Relaxed structures: Im-3m Nb(110) on Fm-3m CaO(100)

6 cells of Nb(110) on 4 of CaO(100), with [1-10] along [001]; the film is strained by +2.9% and −3.0% in the plane and −0.3% along its normal. The learned potential PET-MAD placed the film on the substrate, for up to three pairs of terminations. DFT then relaxed up to 6 Å on each side of the interface, with the rest of the substrate held and the rest of the film rigid, and the same atoms of each slab alone.

The interface (Ca32Nb30O32), relaxed in r2SCAN+rVV10:
94
Lattice="3.3892 3.3892 0 -6.7783 6.7783 0 0 0 43.2" pbc="T T F"
O -0.001 3.386 7.284
Ca -1.694 5.081 7.253
Ca 1.696 5.081 7.253
O -3.39 6.775 7.284
O -0.001 6.775 7.284
Ca -5.083 8.47 7.253
Ca -1.694 8.47 7.253
O -3.39 10.165 7.284
O 1.694 1.694 9.629
Ca -3.388 3.388 9.619
Ca 0.001 3.388 9.619
O -1.695 5.084 9.629
O 1.694 5.084 9.629
Ca -6.778 6.777 9.619
Ca -3.389 6.777 9.619
O -1.695 8.473 9.629
O 0 0 12.011
Ca -1.695 1.695 12.011
Ca 1.695 1.695 12.011
O -3.389 3.389 12.011
O 0 3.389 12.011
Ca -5.084 5.084 12.011
Ca -1.695 5.084 12.011
O -3.389 6.778 12.011
Ca 0 0 14.408
O -1.695 1.695 14.408
O 1.695 1.695 14.408
Ca -3.389 3.389 14.408
Ca 0 3.389 14.408
O -5.084 5.084 14.408
O -1.695 5.084 14.408
Ca -3.389 6.778 14.408
O 0 0 16.804
Ca -1.695 1.695 16.804
Ca 1.695 1.695 16.804
O -3.389 3.389 16.804
O 0 3.389 16.804
Ca -5.084 5.084 16.804
Ca -1.695 5.084 16.804
O -3.389 6.778 16.804
Ca 0 0 19.201
O -1.695 1.695 19.201
O 1.695 1.695 19.201
Ca -3.389 3.389 19.201
Ca 0 3.389 19.201
O -5.084 5.084 19.201
O -1.695 5.084 19.201
Ca -3.389 6.778 19.201
Ca -1.695 1.696 21.554
Ca 1.675 1.715 21.599
O -3.417 3.418 21.597
O 0 3.391 21.582
Ca -5.084 5.085 21.581
Ca -1.675 5.066 21.599
O -6.751 6.752 21.597
O -3.389 6.78 21.572
O -1.694 1.697 23.741
Ca -3.39 6.781 23.873
Ca -0.063 0.065 23.985
Ca -3.326 3.328 23.986
Ca 0 3.391 24.112
O -5.084 5.087 24.112
O -1.773 5.165 24.12
O -5.006 8.398 24.12
Nb -5.084 5.088 26.277
Nb -2.107 5.5 26.386
Nb -4.673 8.066 26.387
Nb -0.603 0.612 27.026
Nb -2.786 2.794 27.028
Nb 0.001 3.398 27.166
Nb -3.389 6.784 28.827
Nb -4.004 4.011 28.967
Nb -6.162 6.169 28.964
Nb 1.2 2.197 29.148
Nb -1.196 4.593 29.149
Nb -1.692 1.701 29.244
Nb -0.563 0.57 31.393
Nb -2.822 2.83 31.393
Nb 0.002 3.394 31.393
Nb -5.082 5.089 31.393
Nb -2.257 5.654 31.393
Nb -4.517 7.913 31.393
Nb -1.692 1.702 33.725
Nb 1.133 2.267 33.725
Nb -3.951 3.962 33.725
Nb -1.127 4.527 33.725
Nb -6.211 6.221 33.725
Nb -3.386 6.786 33.725
Nb -0.563 0.573 35.949
Nb -2.822 2.833 35.949
Nb 0.002 3.398 35.949
Nb -5.082 5.092 35.949
Nb -2.257 5.657 35.949
Nb -4.517 7.917 35.949

The strained slab of Im-3m Nb(110) alone (Nb30), relaxed in r2SCAN+rVV10:
30
Lattice="3.3892 3.3892 0 -6.7783 6.7783 0 0 0 22.4" pbc="T T F"
Nb -0.573 0.58 6.641
Nb -2.832 2.838 6.643
Nb -0.004 3.408 6.641
Nb -5.092 5.1 6.643
Nb -2.264 5.665 6.644
Nb -4.526 7.925 6.643
Nb -1.699 1.706 8.869
Nb 1.125 2.271 8.869
Nb -3.959 3.965 8.87
Nb -1.133 4.531 8.871
Nb -6.216 6.224 8.871
Nb -3.392 6.791 8.869
Nb -0.566 0.572 11.202
Nb -2.826 2.831 11.202
Nb -0.001 3.396 11.202
Nb -5.085 5.09 11.202
Nb -2.261 5.655 11.202
Nb -4.52 7.915 11.202
Nb -1.695 1.704 13.535
Nb 1.129 2.268 13.535
Nb -3.955 3.963 13.535
Nb -1.13 4.528 13.535
Nb -6.214 6.223 13.535
Nb -3.39 6.787 13.535
Nb -0.566 0.575 15.759
Nb -2.826 2.834 15.759
Nb -0.001 3.399 15.759
Nb -5.085 5.094 15.759
Nb -2.261 5.659 15.759
Nb -4.52 7.918 15.759
